Relaxed structures: Pnma SrCaSi(100) on I-42d SiO2(101)

1 cell of SrCaSi(100) on 2 of SiO2(101), with [010] along [010]; the film is strained by −0.5% and −3.5% in the plane and +1.4% along its normal. The learned potential PET-MAD placed the film on the substrate, for up to three pairs of terminations. DFT then relaxed up to 6 Å on each side of the interface, with the rest of the substrate held and the rest of the film rigid, and the same atoms of each slab alone.

The strained slab of Pnma SrCaSi(100) alone (12 Ca, 12 Si and 12 Sr atoms), relaxed in r2SCAN+rVV10:
36
Lattice="4.8856 0 0 0 8.7825 0 0 0 38.4" pbc="T T F"
Sr 1.66 0.075 7.392
Ca 1.659 5.17 7.976
Si 4.102 7.06 8.621
Si 1.66 2.601 9.301
Ca 4.103 1.126 9.82
Sr 4.103 4.539 10.764
Sr 1.66 7.69 11.206
Ca 1.661 2.389 12.269
Si 4.104 0.794 12.899
Si 1.661 5.184 13.233
Ca 4.102 6.737 13.897
Sr 4.103 3.273 14.935
Sr 1.663 0.101 15.284
Ca 1.661 5.416 16.321
Si 4.103 6.97 16.985
Si 1.661 2.579 17.323
Ca 4.105 1.027 17.987
Sr 4.104 4.491 19.025
Sr 1.659 7.662 19.371
Ca 1.661 2.347 20.411
Si 4.104 0.794 21.077
Si 1.661 5.184 21.412
Ca 4.102 6.737 22.075
Sr 4.103 3.273 23.114
Sr 1.663 0.101 23.462
Ca 1.661 5.416 24.5
Si 4.103 6.97 25.164
Si 1.661 2.579 25.501
Ca 4.105 1.005 26.108
Sr 4.106 4.472 27.21
Sr 1.66 7.634 27.6
Ca 1.663 2.255 28.56
Si 4.106 0.78 29.084
Si 1.655 5.112 29.762
Ca 4.094 6.978 30.376
Sr 4.096 3.297 31

The interface (12 Ca, 40 O, 32 Si and 12 Sr atoms), relaxed in r2SCAN+rVV10:
96
Lattice="4.8856 0 0 0 8.7825 0 0 0 57.6" pbc="T T F"
O 3.47 1.858 6.606
O 1.534 0.347 7.919
Si 2.911 1.29 7.901
O 3.865 0.23 8.798
Si 0.498 8.667 8.99
O 2.578 2.36 9.162
O 0.556 7.126 9.503
O 0.921 0.889 10.597
Si 2.224 2.092 10.669
O 3.499 5.453 10.679
Si 4.723 6.504 10.832
O 1.781 3.452 11.401
O 3.388 1.499 11.621
O 4.134 7.805 11.614
Si 2.342 4.955 11.72
O 1.038 5.882 11.691
Si 4.638 0.527 11.805
O 0.527 0.708 13.2
O 2.97 5.099 13.2
Si 0 0.629 14.723
Si 2.443 5.02 14.723
O 1.221 3.969 14.792
O 3.664 8.36 14.792
O 4.359 2.066 15.23
O 1.916 6.458 15.23
O 1.221 0.164 15.668
Si 0 3.504 15.738
O 3.664 4.555 15.668
Si 2.443 7.895 15.738
O 0.527 3.425 17.26
O 2.97 7.816 17.26
Si 0 3.347 18.783
Si 2.443 7.738 18.783
O 3.664 2.295 18.852
O 1.221 6.687 18.852
O 1.916 0.393 19.29
O 4.359 4.784 19.29
O 1.221 2.882 19.728
O 3.664 7.273 19.728
Si 2.443 1.831 19.798
Si 0 6.222 19.798
O 2.97 1.752 21.32
O 0.527 6.143 21.32
O 0.811 1.124 22.66
Si 2.33 1.682 22.792
Si 0.49 6.036 22.935
O 2.406 3.122 23.502
O 4.383 4.878 23.471
O 1.954 5.708 23.52
O 0.069 7.466 23.534
O 3.218 0.585 23.574
Si 4.792 0.265 23.702
Si 2.919 4.541 24.082
O 0.401 0.711 25.168
O 2.959 4.539 25.726
O 3.191 2.019 26.125
O 0.773 3.224 26.086
Si 4.811 1.818 26.28
Si 2.326 3.314 26.801
Sr 2.258 8.479 27.483
O 0.352 1.194 27.643
Ca 4.71 5.122 27.579
Si 2.437 3.615 29.056
Si 4.724 7.445 29.265
Ca 4.82 1.591 29.727
Sr 4.821 5.012 31.055
Sr 2.343 8.012 31.253
Ca 2.366 2.81 32.309
Si 4.806 1.26 32.983
Si 2.363 5.651 33.317
Ca 4.804 7.204 33.981
Sr 4.805 3.739 35.02
Sr 2.365 0.567 35.368
Ca 2.363 5.882 36.405
Si 4.805 7.436 37.069
Si 2.363 3.045 37.407
Ca 4.807 1.493 38.071
Sr 4.806 4.957 39.109
Sr 2.361 8.128 39.455
Ca 2.363 2.814 40.495
Si 4.806 1.26 41.161
Si 2.363 5.651 41.496
Ca 4.804 7.204 42.159
Sr 4.805 3.739 43.198
Sr 2.365 0.567 43.546
Ca 2.363 5.882 44.584
Si 4.805 7.436 45.248
Si 2.363 3.045 45.585
Ca 4.808 1.471 46.192
Sr 4.808 4.939 47.294
Sr 2.362 8.101 47.684
Ca 2.365 2.722 48.644
Si 4.808 1.247 49.168
Si 2.357 5.578 49.846
Ca 4.797 7.445 50.46
Sr 4.798 3.763 51.084
